Relaxed surfaces of ScMnGe (Pnma)

Miller indices refer to the conventional cell with roughly a = 6.7 Å, b = 4.0 Å, c = 7.9 Å. A slab's termination, or an adsorbate's site, needn't be the most stable one. Unless it was free, the lattice is the bulk crystal's, which may come from another functional.

A (101) slab (24 Ge, 24 Mn and 24 Sc atoms), relaxed in r2SCAN:
72
Lattice="3.9386 0 0 0 20.8983 0 0 0 28.7697" pbc="T T F"
Ge 2.954 9.352 7.47
Ge 2.954 19.801 7.47
Sc 0.985 7.356 7.655
Sc 0.985 17.805 7.655
Sc 2.954 1.627 7.995
Sc 2.954 12.076 7.995
Mn 0.985 4.049 8.322
Mn 0.985 14.499 8.322
Ge 2.954 5.649 8.694
Ge 2.954 16.098 8.694
Mn 0.985 9.997 8.948
Mn 0.985 20.446 8.948
Mn 2.954 8.057 9.702
Mn 2.954 18.506 9.702
Ge 0.985 1.929 9.894
Ge 0.985 12.378 9.894
Mn 2.954 3.542 10.298
Mn 2.954 13.991 10.298
Sc 0.985 5.882 10.754
Sc 0.985 16.331 10.754
Sc 2.954 0.33 11.12
Sc 2.954 10.779 11.12
Ge 0.985 8.689 11.183
Ge 0.985 19.139 11.183
Ge 2.954 4.932 12.516
Ge 2.954 15.381 12.516
Sc 0.985 2.825 12.588
Sc 0.985 13.275 12.588
Sc 2.954 7.747 12.936
Sc 2.954 18.197 12.936
Mn 0.985 10.101 13.391
Mn 0.985 20.55 13.391
Ge 2.954 1.252 13.82
Ge 2.954 11.701 13.82
Mn 0.985 5.576 14.008
Mn 0.985 16.025 14.008
Mn 2.954 3.66 14.762
Mn 2.954 14.109 14.762
Ge 0.985 7.984 14.95
Ge 0.985 18.433 14.95
Mn 2.954 9.584 15.379
Mn 2.954 20.033 15.379
Sc 0.985 1.488 15.834
Sc 0.985 11.937 15.834
Sc 2.954 6.41 16.181
Sc 2.954 16.859 16.181
Ge 0.985 4.304 16.254
Ge 0.985 14.753 16.254
Ge 2.954 0.546 17.587
Sc 0.985 8.905 17.649
Ge 2.954 10.995 17.587
Sc 0.985 19.355 17.649
Sc 2.954 3.354 18.015
Sc 2.954 13.803 18.015
Mn 0.985 5.694 18.471
Mn 0.985 16.143 18.471
Ge 2.954 7.307 18.876
Ge 2.954 17.756 18.876
Mn 0.985 1.179 19.068
Mn 0.985 11.628 19.068
Mn 2.954 9.688 19.821
Mn 2.954 20.137 19.821
Ge 0.985 3.587 20.076
Ge 0.985 14.036 20.076
Mn 2.954 5.186 20.448
Mn 2.954 15.635 20.448
Sc 0.985 7.609 20.774
Sc 0.985 18.058 20.774
Sc 2.954 1.88 21.114
Sc 2.954 12.329 21.114
Ge 0.985 10.332 21.3
Ge 0.985 20.782 21.3

A (201) slab (32 Ge, 32 Mn and 32 Sc atoms), relaxed in r2SCAN:
96
Lattice="3.9386 0 0 0 34.4786 0 0 0 26.2871" pbc="T T F"
Ge 2.954 10.122 7.497
Ge 2.954 27.361 7.497
Mn 0.985 8.566 7.582
Mn 0.985 25.806 7.582
Mn 2.954 12.663 7.65
Mn 2.954 29.902 7.65
Sc 2.954 6.165 7.949
Sc 2.954 23.404 7.949
Ge 2.954 3.405 8.216
Ge 2.954 20.644 8.216
Sc 2.954 15.798 8.317
Sc 2.954 33.037 8.317
Ge 0.985 13.903 8.687
Ge 0.985 31.142 8.687
Sc 0.985 1.493 8.894
Sc 0.985 18.733 8.894
Mn 0.985 4.433 9.449
Sc 0.985 11.028 9.363
Mn 0.985 21.673 9.449
Sc 0.985 28.267 9.363
Mn 2.954 8.658 9.624
Mn 2.954 25.898 9.624
Ge 0.985 6.993 9.695
Ge 0.985 24.232 9.695
Ge 2.954 0.276 10.497
Mn 0.985 15.835 10.479
Ge 2.954 17.515 10.497
Mn 0.985 33.075 10.479
Mn 2.954 2.836 10.726
Mn 2.954 20.076 10.726
Sc 2.954 13.415 10.756
Sc 2.954 30.654 10.756
Sc 2.954 5.825 11.328
Ge 2.954 10.623 11.308
Sc 2.954 23.064 11.328
Ge 2.954 27.863 11.308
Ge 0.985 3.855 11.986
Sc 0.985 8.64 12.004
Ge 0.985 21.094 11.986
Sc 0.985 25.879 12.004
Sc 0.985 1.037 12.36
Sc 0.985 18.277 12.36
Mn 0.985 11.702 12.467
Mn 0.985 28.941 12.467
Ge 0.985 14.267 12.623
Mn 2.954 15.917 12.57
Ge 0.985 31.506 12.623
Mn 2.954 33.156 12.57
Mn 0.985 5.842 13.717
Ge 2.954 7.492 13.664
Mn 0.985 23.081 13.717
Ge 2.954 24.731 13.664
Mn 2.954 10.057 13.82
Mn 2.954 27.296 13.82
Sc 2.954 3.482 13.927
Sc 2.954 20.721 13.927
Ge 2.954 0.664 14.301
Sc 2.954 13.119 14.283
Ge 2.954 17.904 14.301
Sc 2.954 30.358 14.283
Ge 0.985 11.135 14.979
Sc 0.985 15.934 14.959
Ge 0.985 28.375 14.979
Sc 0.985 33.173 14.959
Sc 0.985 8.344 15.531
Sc 0.985 25.583 15.531
Mn 0.985 1.683 15.561
Mn 0.985 18.922 15.561
Ge 0.985 4.244 15.79
Mn 2.954 5.923 15.808
Ge 0.985 21.483 15.79
Mn 2.954 23.163 15.808
Ge 2.954 14.765 16.592
Ge 2.954 32.005 16.592
Mn 0.985 13.1 16.664
Mn 0.985 30.34 16.664
Mn 2.954 0.086 16.838
Mn 2.954 17.325 16.838
Sc 2.954 10.731 16.924
Sc 2.954 27.97 16.924
Sc 2.954 3.026 17.393
Sc 2.954 20.265 17.393
Ge 2.954 7.856 17.6
Ge 2.954 25.095 17.6
Sc 0.985 5.961 17.97
Sc 0.985 23.2 17.97
Ge 0.985 1.114 18.071
Ge 0.985 18.354 18.071
Sc 0.985 15.594 18.338
Sc 0.985 32.833 18.338
Mn 0.985 9.096 18.637
Mn 0.985 26.335 18.637
Mn 2.954 13.192 18.705
Mn 2.954 30.432 18.705
Ge 0.985 11.637 18.79
Ge 0.985 28.876 18.79

A (102) slab (16 Ge, 16 Mn and 16 Sc atoms, net moment 1.7 μB), relaxed in r2SCAN with the first 19 atoms held:
48
Lattice="3.9386 0 0 0 15.713 0 0 0 27.9328" pbc="T T F"
Sc 0.985 14.302 11.56
Mn 0.985 7.544 12.022
Sc 0.985 10.812 12.281
Ge 0.985 5.04 12.808
Ge 0.985 1.131 12.851
Ge 2.954 8.916 12.949
Ge 2.954 12.824 12.906
Sc 2.954 3.143 13.477
Mn 2.954 6.412 13.735
Sc 2.954 15.366 14.197
Mn 0.985 12.956 14.518
Mn 2.954 10.889 14.613
Sc 0.985 8.479 14.934
Mn 0.985 1.72 15.396
Sc 0.985 4.989 15.655
Ge 0.985 11.021 16.225
Ge 0.985 14.929 16.182
Ge 2.954 3.092 16.323
Ge 2.954 7.001 16.28
Sc 2.954 11.104 7.587
Mn 0.985 8.817 7.724
Mn 2.954 6.934 7.798
Sc 0.985 4.485 8.329
Mn 0.985 13.293 8.659
Sc 0.985 0.846 9.06
Ge 2.954 2.878 9.387
Ge 0.985 6.979 9.522
Ge 0.985 10.8 9.464
Ge 2.954 14.689 9.517
Sc 2.954 8.931 10.133
Mn 2.954 12.182 10.362
Sc 2.954 5.424 10.771
Mn 0.985 3.081 11.081
Mn 2.954 0.988 11.222
Sc 2.954 13.054 16.829
Mn 2.954 0.595 17.106
Sc 2.954 9.541 17.554
Mn 0.985 7.155 17.875
Mn 2.954 5.052 17.984
Sc 0.985 2.571 18.457
Mn 0.985 11.626 18.76
Sc 0.985 14.852 19.196
Ge 0.985 5.207 19.548
Ge 2.954 1 19.57
Ge 0.985 9.064 19.633
Ge 2.954 12.906 19.651
Sc 2.954 7.11 20.057
Mn 2.954 10.467 20.442

A (001) slab (16 Ge, 16 Mn and 16 Sc atoms), relaxed in r2SCAN with the first 20 atoms held:
48
Lattice="3.9386 0 0 0 13.4604 0 0 0 29.5276" pbc="T T F"
Ge 0.985 1.723 11.764
Ge 0.985 8.453 11.764
Mn 0.985 4.284 12.339
Mn 0.985 11.015 12.339
Mn 2.954 2.446 13.253
Mn 2.954 9.176 13.253
Ge 2.954 5.007 13.828
Ge 2.954 11.737 13.828
Sc 0.985 0.253 14.201
Sc 0.985 6.983 14.201
Sc 0.985 3.634 15.327
Sc 0.985 10.364 15.327
Ge 2.954 1.68 15.751
Ge 2.954 8.41 15.751
Mn 2.954 5.88 16.257
Mn 2.954 12.61 16.257
Mn 0.985 0.986 17.211
Mn 0.985 7.716 17.211
Ge 0.985 5.186 17.718
Ge 0.985 11.916 17.718
Sc 0.985 3.375 7.583
Sc 0.985 10.106 7.583
Ge 2.954 1.558 7.836
Ge 2.954 8.288 7.836
Mn 2.954 5.76 8.355
Mn 2.954 12.49 8.355
Mn 0.985 0.876 9.274
Mn 0.985 7.607 9.274
Ge 0.985 5.082 9.866
Ge 0.985 11.812 9.866
Sc 2.954 3.103 10.215
Sc 2.954 9.833 10.215
Sc 2.954 6.494 11.392
Sc 2.954 13.224 11.392
Sc 2.954 3.25 18.124
Sc 2.954 9.981 18.124
Sc 2.954 6.59 19.273
Sc 2.954 13.32 19.273
Ge 0.985 1.875 19.648
Ge 0.985 8.606 19.648
Mn 0.985 4.428 20.234
Mn 0.985 11.158 20.234
Mn 2.954 2.495 21.211
Mn 2.954 9.225 21.211
Ge 2.954 5.04 21.714
Ge 2.954 11.771 21.714
Sc 0.985 0.161 21.938
Sc 0.985 6.891 21.938
